Relaxed structures from a DFT study of the reaction In (second layer) + Si (top layer) → In (top layer) + Si (second layer) (direct exchange between the top two layers; the two bonded atoms swap places directly, with no adatom or vacancy to help) on clean Si(001)-2×1, strained by −1.5% in its plane

They can include metastable forms and reference structures, such as a clean host or a free molecule. Learned potentials proposed many of the starting structures, and made any amorphous part.

A slab (H32InSi111, net moment 1 μB), relaxed in r2SCAN+rVV10 with the first 64 atoms held:
144
Lattice="15.1441 0 0 0 15.1441 0 0 0 22.5" pbc="T T F"
H 1.893 0.771 6
H 5.679 0.771 6
H 9.465 0.771 6
H 13.251 0.771 6
H 1.893 3.015 6
H 5.679 3.015 6
H 9.465 3.015 6
H 13.251 3.015 6
H 1.893 4.557 6
H 5.679 4.557 6
H 9.465 4.557 6
H 13.251 4.557 6
H 1.893 6.801 6
H 5.679 6.801 6
H 9.465 6.801 6
H 13.251 6.801 6
H 1.893 8.343 6
H 5.679 8.343 6
H 9.465 8.343 6
H 13.251 8.343 6
H 1.893 10.587 6
H 5.679 10.587 6
H 9.465 10.587 6
H 13.251 10.587 6
H 1.893 12.129 6
H 5.679 12.129 6
H 9.465 12.129 6
H 13.251 12.129 6
H 1.893 14.373 6
H 5.679 14.373 6
H 9.465 14.373 6
H 13.251 14.373 6
Si 1.893 1.893 6.98
Si 5.679 1.893 6.98
Si 9.465 1.893 6.98
Si 13.251 1.893 6.98
Si 1.893 5.679 6.98
Si 5.679 5.679 6.98
Si 9.465 5.679 6.98
Si 13.251 5.679 6.98
Si 1.893 9.465 6.98
Si 5.679 9.465 6.98
Si 9.465 9.465 6.98
Si 13.251 9.465 6.98
Si 1.893 13.251 6.98
Si 5.679 13.251 6.98
Si 9.465 13.251 6.98
Si 13.251 13.251 6.98
Si 0 1.893 8.354
Si 3.786 1.893 8.354
Si 7.572 1.893 8.354
Si 11.358 1.893 8.354
Si 0 5.679 8.354
Si 3.786 5.679 8.354
Si 7.572 5.679 8.354
Si 11.358 5.679 8.354
Si 0 9.465 8.354
Si 3.786 9.465 8.354
Si 7.572 9.465 8.354
Si 11.358 9.465 8.354
Si 0 13.251 8.354
Si 3.786 13.251 8.354
Si 7.572 13.251 8.354
Si 11.358 13.251 8.354
Si 3.808 0.002 9.719
Si 3.858 3.792 9.721
Si 7.57 3.793 9.735
Si 11.444 3.789 9.711
Si 15.132 3.785 9.719
Si 3.783 7.585 9.712
Si 15.066 7.579 9.71
Si 3.86 11.363 9.731
Si 7.557 11.36 9.728
Si 11.421 11.361 9.727
Si 15.133 11.36 9.726
Si 7.513 15.142 9.722
Si 11.385 15.132 9.717
Si 15.098 15.142 9.715
Si 11.307 7.545 9.771
Si 7.51 7.561 9.751
Si 1.876 0.007 10.999
Si 9.535 3.742 10.988
Si 1.923 3.785 10.992
Si 1.845 7.592 10.988
Si 9.493 11.302 11.007
Si 1.929 11.36 11.004
Si 9.449 15.052 10.988
Si 9.376 7.4 11.14
Si 5.651 0.032 11.184
Si 5.711 3.831 11.191
Si 13.29 3.802 11.188
Si 5.616 7.626 11.172
Si 13.21 7.592 11.167
Si 5.72 11.39 11.208
Si 13.285 11.37 11.19
Si 13.242 15.133 11.166
Si 9.482 1.821 12.261
Si 1.913 1.898 12.349
Si 1.826 5.69 12.307
Si 9.469 9.392 12.33
Si 1.902 13.258 12.34
Si 1.9 9.47 12.357
Si 9.462 13.186 12.394
Si 5.685 1.936 12.586
Si 13.313 1.882 12.562
Si 9.448 5.435 12.573
Si 13.291 5.717 12.588
Si 5.571 5.752 12.565
Si 5.698 9.502 12.631
Si 13.258 9.474 12.595
Si 5.691 13.302 12.618
Si 13.261 13.264 12.611
Si 11.314 1.902 13.776
Si 7.721 1.96 13.761
Si 3.603 5.606 13.813
Si 0.118 1.78 13.888
Si 3.713 2.048 13.894
Si 11.373 5.69 13.924
Si 0.09 5.813 13.888
Si 0.093 9.361 13.891
Si 3.704 9.612 13.909
Si 7.73 9.579 13.868
Si 11.268 9.584 13.851
Si 11.287 13.134 13.918
Si 3.694 13.181 13.881
Si 0.11 13.374 13.883
Si 7.637 13.565 13.958
Si 8.429 4.049 14.528
In 7.229 6.241 14.471
Si 2.81 0.045 14.626
Si 0.985 3.801 14.613
Si 2.773 7.615 14.617
Si 0.991 11.366 14.626
Si 8.61 11.596 14.565
Si 10.343 15.126 14.616
Si 10.344 7.645 14.682
Si 10.688 3.77 15.022
Si 0.595 0.007 15.393
Si 8.144 0.242 15.371
Si 3.2 3.846 15.361
Si 0.566 7.588 15.396
Si 3.205 11.4 15.385
Si 10.799 11.351 15.396
Si 8.317 8.159 15.717

A slab (H32InSi111, net moment 1 μB), relaxed in r2SCAN+rVV10 with the first 64 atoms held:
144
Lattice="15.1441 0 0 0 15.1441 0 0 0 22.5" pbc="T T F"
H 1.893 0.771 6
H 5.679 0.771 6
H 9.465 0.771 6
H 13.251 0.771 6
H 1.893 3.015 6
H 5.679 3.015 6
H 9.465 3.015 6
H 13.251 3.015 6
H 1.893 4.557 6
H 5.679 4.557 6
H 9.465 4.557 6
H 13.251 4.557 6
H 1.893 6.801 6
H 5.679 6.801 6
H 9.465 6.801 6
H 13.251 6.801 6
H 1.893 8.343 6
H 5.679 8.343 6
H 9.465 8.343 6
H 13.251 8.343 6
H 1.893 10.587 6
H 5.679 10.587 6
H 9.465 10.587 6
H 13.251 10.587 6
H 1.893 12.129 6
H 5.679 12.129 6
H 9.465 12.129 6
H 13.251 12.129 6
H 1.893 14.373 6
H 5.679 14.373 6
H 9.465 14.373 6
H 13.251 14.373 6
Si 1.893 1.893 6.98
Si 5.679 1.893 6.98
Si 9.465 1.893 6.98
Si 13.251 1.893 6.98
Si 1.893 5.679 6.98
Si 5.679 5.679 6.98
Si 9.465 5.679 6.98
Si 13.251 5.679 6.98
Si 1.893 9.465 6.98
Si 5.679 9.465 6.98
Si 9.465 9.465 6.98
Si 13.251 9.465 6.98
Si 1.893 13.251 6.98
Si 5.679 13.251 6.98
Si 9.465 13.251 6.98
Si 13.251 13.251 6.98
Si 0 1.893 8.354
Si 3.786 1.893 8.354
Si 7.572 1.893 8.354
Si 11.358 1.893 8.354
Si 0 5.679 8.354
Si 3.786 5.679 8.354
Si 7.572 5.679 8.354
Si 11.358 5.679 8.354
Si 0 9.465 8.354
Si 3.786 9.465 8.354
Si 7.572 9.465 8.354
Si 11.358 9.465 8.354
Si 0 13.251 8.354
Si 3.786 13.251 8.354
Si 7.572 13.251 8.354
Si 11.358 13.251 8.354
Si 3.849 0 9.722
Si 7.557 0 9.725
Si 11.429 0 9.72
Si 15.13 0 9.725
Si 3.797 3.781 9.714
Si 7.519 3.789 9.733
Si 11.373 3.787 9.726
Si 15.087 3.783 9.717
Si 3.858 7.572 9.734
Si 7.552 7.572 9.734
Si 11.397 7.572 9.742
Si 15.122 7.572 9.724
Si 3.797 11.363 9.715
Si 7.519 11.355 9.733
Si 11.372 11.357 9.727
Si 15.086 11.362 9.717
Si 1.924 0.001 11.002
Si 9.502 -0.001 10.992
Si 1.866 3.783 10.998
Si 9.45 3.807 11.027
Si 1.918 7.573 10.997
Si 9.47 7.571 11.047
Si 9.449 11.336 11.028
Si 1.866 11.361 10.998
Si 5.705 -0.001 11.187
Si 13.284 0.001 11.192
Si 5.637 3.774 11.173
Si 13.231 3.773 11.174
Si 5.716 7.572 11.218
Si 13.272 7.573 11.188
Si 5.637 11.37 11.172
Si 13.23 11.372 11.174
Si 1.895 1.894 12.347
Si 9.475 1.89 12.34
Si 1.887 5.678 12.339
Si 1.887 9.467 12.341
Si 1.895 13.251 12.346
Si 9.474 13.253 12.342
Si 9.413 5.686 12.413
Si 9.413 9.456 12.413
Si 5.675 1.888 12.603
Si 13.255 1.893 12.608
Si 5.664 5.64 12.603
Si 13.269 5.66 12.583
Si 5.664 9.503 12.603
Si 13.268 9.486 12.582
Si 5.676 13.255 12.604
Si 13.255 13.252 12.609
Si 3.692 1.781 13.892
Si 11.27 1.775 13.889
Si 0.097 2.006 13.889
Si 7.673 1.962 13.867
Si 7.602 5.41 13.909
Si 0.096 5.558 13.883
Si 11.306 5.731 13.881
Si 3.68 5.784 13.877
Si 3.681 9.361 13.878
Si 11.305 9.42 13.88
Si 0.094 9.585 13.884
Si 7.602 9.73 13.909
Si 0.098 13.139 13.887
Si 7.672 13.178 13.87
Si 3.691 13.364 13.89
Si 11.27 13.375 13.891
Si 0.99 0 14.627
Si 2.789 3.783 14.628
Si 10.333 3.753 14.629
Si 0.978 7.572 14.616
Si 2.79 11.362 14.628
Si 10.331 11.398 14.63
Si 8.586 15.142 14.592
In 8.24 7.571 15.021
Si 10.844 7.575 15.23
Si 3.204 0 15.388
Si 10.79 0.003 15.399
Si 8.128 3.677 15.41
Si 0.575 3.784 15.391
Si 3.196 7.572 15.368
Si 0.575 11.361 15.39
Si 8.127 11.463 15.412

A slab (H32InSi111, net moment 1 μB), relaxed in r2SCAN+rVV10 with the first 64 atoms held:
144
Lattice="15.1441 0 0 0 15.1441 0 0 0 22.5" pbc="T T F"
H 1.893 0.771 6
H 5.679 0.771 6
H 9.465 0.771 6
H 13.251 0.771 6
H 1.893 3.015 6
H 5.679 3.015 6
H 9.465 3.015 6
H 13.251 3.015 6
H 1.893 4.557 6
H 5.679 4.557 6
H 9.465 4.557 6
H 13.251 4.557 6
H 1.893 6.801 6
H 5.679 6.801 6
H 9.465 6.801 6
H 13.251 6.801 6
H 1.893 8.343 6
H 5.679 8.343 6
H 9.465 8.343 6
H 13.251 8.343 6
H 1.893 10.587 6
H 5.679 10.587 6
H 9.465 10.587 6
H 13.251 10.587 6
H 1.893 12.129 6
H 5.679 12.129 6
H 9.465 12.129 6
H 13.251 12.129 6
H 1.893 14.373 6
H 5.679 14.373 6
H 9.465 14.373 6
H 13.251 14.373 6
Si 1.893 1.893 6.98
Si 5.679 1.893 6.98
Si 9.465 1.893 6.98
Si 13.251 1.893 6.98
Si 1.893 5.679 6.98
Si 5.679 5.679 6.98
Si 9.465 5.679 6.98
Si 13.251 5.679 6.98
Si 1.893 9.465 6.98
Si 5.679 9.465 6.98
Si 9.465 9.465 6.98
Si 13.251 9.465 6.98
Si 1.893 13.251 6.98
Si 5.679 13.251 6.98
Si 9.465 13.251 6.98
Si 13.251 13.251 6.98
Si 0 1.893 8.354
Si 3.786 1.893 8.354
Si 7.572 1.893 8.354
Si 11.358 1.893 8.354
Si 0 5.679 8.354
Si 3.786 5.679 8.354
Si 7.572 5.679 8.354
Si 11.358 5.679 8.354
Si 0 9.465 8.354
Si 3.786 9.465 8.354
Si 7.572 9.465 8.354
Si 11.358 9.465 8.354
Si 0 13.251 8.354
Si 3.786 13.251 8.354
Si 7.572 13.251 8.354
Si 11.358 13.251 8.354
Si 7.567 0.004 9.736
Si 11.409 0.002 9.732
Si 3.813 3.786 9.726
Si 7.521 3.786 9.735
Si 11.374 3.786 9.729
Si 15.085 3.786 9.72
Si 3.843 7.578 9.715
Si 7.567 7.568 9.736
Si 11.409 7.57 9.732
Si 15.131 7.576 9.717
Si 3.798 11.358 9.725
Si 7.5 11.358 9.724
Si 11.37 11.359 9.726
Si 15.077 11.358 9.723
Si 3.843 15.137 9.715
Si 15.131 15.14 9.717
Si 9.496 0.032 11.048
Si 1.871 3.785 10.995
Si 9.448 3.788 11.029
Si 9.495 7.538 11.047
Si 1.92 7.577 10.997
Si 1.86 11.357 11.001
Si 9.427 11.36 10.999
Si 1.92 15.141 10.997
Si 5.658 3.785 11.2
Si 13.229 3.788 11.184
Si 5.696 7.589 11.171
Si 13.287 7.587 11.173
Si 5.641 11.357 11.193
Si 13.219 11.36 11.189
Si 5.696 15.123 11.171
Si 13.286 15.132 11.173
Si 1.892 1.891 12.338
Si 1.893 5.681 12.335
Si 1.889 9.465 12.349
Si 1.889 13.25 12.345
Si 9.458 1.937 12.421
Si 9.458 5.636 12.429
Si 9.456 9.465 12.35
Si 9.455 13.251 12.359
Si 5.647 1.859 12.58
Si 13.274 1.877 12.576
Si 5.65 5.709 12.582
Si 13.274 5.7 12.578
Si 5.675 9.467 12.613
Si 13.25 9.469 12.606
Si 5.675 13.245 12.615
Si 13.249 13.25 12.607
Si 3.681 1.769 13.884
Si 11.327 1.78 13.886
Si 7.594 1.855 13.885
Si 0.098 2.003 13.875
Si 0.101 5.574 13.871
Si 7.591 5.692 13.895
Si 3.681 5.798 13.88
Si 11.331 5.812 13.895
Si 3.686 9.351 13.893
Si 11.262 9.37 13.884
Si 0.09 9.581 13.891
Si 7.658 9.614 13.9
Si 0.092 13.139 13.887
Si 7.652 13.083 13.912
Si 3.683 13.36 13.889
Si 11.265 13.362 13.893
Si 0.987 -0.001 14.623
Si 2.8 3.783 14.612
Si 0.988 7.577 14.624
Si 8.571 7.635 14.59
Si 2.785 11.355 14.626
Si 10.364 11.366 14.638
Si 8.573 15.061 14.591
Si 10.676 3.796 14.776
Si 10.783 0.002 15.378
Si 0.582 3.789 15.366
Si 3.2 7.57 15.39
Si 10.78 7.591 15.38
Si 8.151 11.346 15.425
Si 0.571 11.361 15.389
Si 3.198 15.14 15.39
In 8.179 3.77 15.564

A slab (H32InSi111, net moment 1 μB), relaxed in r2SCAN+rVV10 with the first 64 atoms held:
144
Lattice="15.1441 0 0 0 15.1441 0 0 0 22.5" pbc="T T F"
H 1.893 0.771 6
H 5.679 0.771 6
H 9.465 0.771 6
H 13.251 0.771 6
H 1.893 3.015 6
H 5.679 3.015 6
H 9.465 3.015 6
H 13.251 3.015 6
H 1.893 4.557 6
H 5.679 4.557 6
H 9.465 4.557 6
H 13.251 4.557 6
H 1.893 6.801 6
H 5.679 6.801 6
H 9.465 6.801 6
H 13.251 6.801 6
H 1.893 8.343 6
H 5.679 8.343 6
H 9.465 8.343 6
H 13.251 8.343 6
H 1.893 10.587 6
H 5.679 10.587 6
H 9.465 10.587 6
H 13.251 10.587 6
H 1.893 12.129 6
H 5.679 12.129 6
H 9.465 12.129 6
H 13.251 12.129 6
H 1.893 14.373 6
H 5.679 14.373 6
H 9.465 14.373 6
H 13.251 14.373 6
Si 1.893 1.893 6.98
Si 5.679 1.893 6.98
Si 9.465 1.893 6.98
Si 13.251 1.893 6.98
Si 1.893 5.679 6.98
Si 5.679 5.679 6.98
Si 9.465 5.679 6.98
Si 13.251 5.679 6.98
Si 1.893 9.465 6.98
Si 5.679 9.465 6.98
Si 9.465 9.465 6.98
Si 13.251 9.465 6.98
Si 1.893 13.251 6.98
Si 5.679 13.251 6.98
Si 9.465 13.251 6.98
Si 13.251 13.251 6.98
Si 0 1.893 8.354
Si 3.786 1.893 8.354
Si 7.572 1.893 8.354
Si 11.358 1.893 8.354
Si 0 5.679 8.354
Si 3.786 5.679 8.354
Si 7.572 5.679 8.354
Si 11.358 5.679 8.354
Si 0 9.465 8.354
Si 3.786 9.465 8.354
Si 7.572 9.465 8.354
Si 11.358 9.465 8.354
Si 0 13.251 8.354
Si 3.786 13.251 8.354
Si 7.572 13.251 8.354
Si 11.358 13.251 8.354
Si 3.783 3.773 9.712
Si 15.066 3.78 9.71
Si 3.858 7.565 9.721
Si 7.57 7.565 9.735
Si 11.445 7.569 9.71
Si 15.133 7.573 9.719
Si 3.809 11.356 9.719
Si 7.513 11.361 9.722
Si 11.385 11.37 9.717
Si 15.099 11.361 9.714
Si 3.86 15.139 9.731
Si 7.558 15.142 9.728
Si 11.421 15.141 9.727
Si 15.133 15.143 9.726
Si 7.509 3.798 9.752
Si 11.306 3.814 9.772
Si 1.929 -0.001 11.003
Si 9.493 0.058 11.007
Si 1.845 3.767 10.987
Si 1.923 7.575 10.992
Si 9.536 7.619 10.986
Si 1.876 11.352 11
Si 9.449 11.452 10.989
Si 9.375 3.959 11.142
Si 5.615 3.732 11.172
Si 13.21 3.765 11.166
Si 5.711 7.526 11.192
Si 13.291 7.556 11.188
Si 5.651 11.326 11.184
Si 13.243 11.369 11.166
Si 5.72 15.112 11.208
Si 13.286 15.132 11.189
Si 9.471 1.967 12.334
Si 1.825 5.67 12.306
Si 9.482 9.54 12.262
Si 1.903 13.245 12.339
Si 1.9 1.889 12.358
Si 1.915 9.461 12.35
Si 9.463 13.318 12.394
Si 5.697 1.855 12.63
Si 13.258 1.884 12.594
Si 5.571 5.605 12.566
Si 13.292 5.64 12.587
Si 9.448 5.927 12.571
Si 5.685 9.422 12.586
Si 13.313 9.476 12.561
Si 5.692 13.199 12.619
Si 13.263 13.237 12.611
Si 3.601 5.752 13.812
Si 7.721 9.395 13.761
Si 11.315 9.455 13.777
Si 3.704 1.746 13.91
Si 7.728 1.776 13.869
Si 11.271 1.771 13.854
Si 0.092 1.995 13.891
Si 0.09 5.542 13.888
Si 11.372 5.665 13.919
Si 3.715 9.31 13.897
Si 0.118 9.575 13.888
Si 0.111 13.124 13.882
Si 3.694 13.321 13.882
Si 11.288 13.367 13.917
Si 7.639 12.934 13.957
In 7.225 5.116 14.477
Si 8.429 7.304 14.522
Si 2.771 3.743 14.615
Si 0.985 7.554 14.611
Si 2.812 11.313 14.63
Si 10.345 11.374 14.618
Si 8.612 14.904 14.564
Si 0.992 15.133 14.624
Si 10.349 3.709 14.685
Si 10.688 7.584 15.017
Si 10.8 0.003 15.397
Si 0.564 3.767 15.397
Si 3.199 7.511 15.361
Si 8.146 11.114 15.371
Si 0.595 11.349 15.392
Si 3.204 15.102 15.385
Si 8.318 3.196 15.715
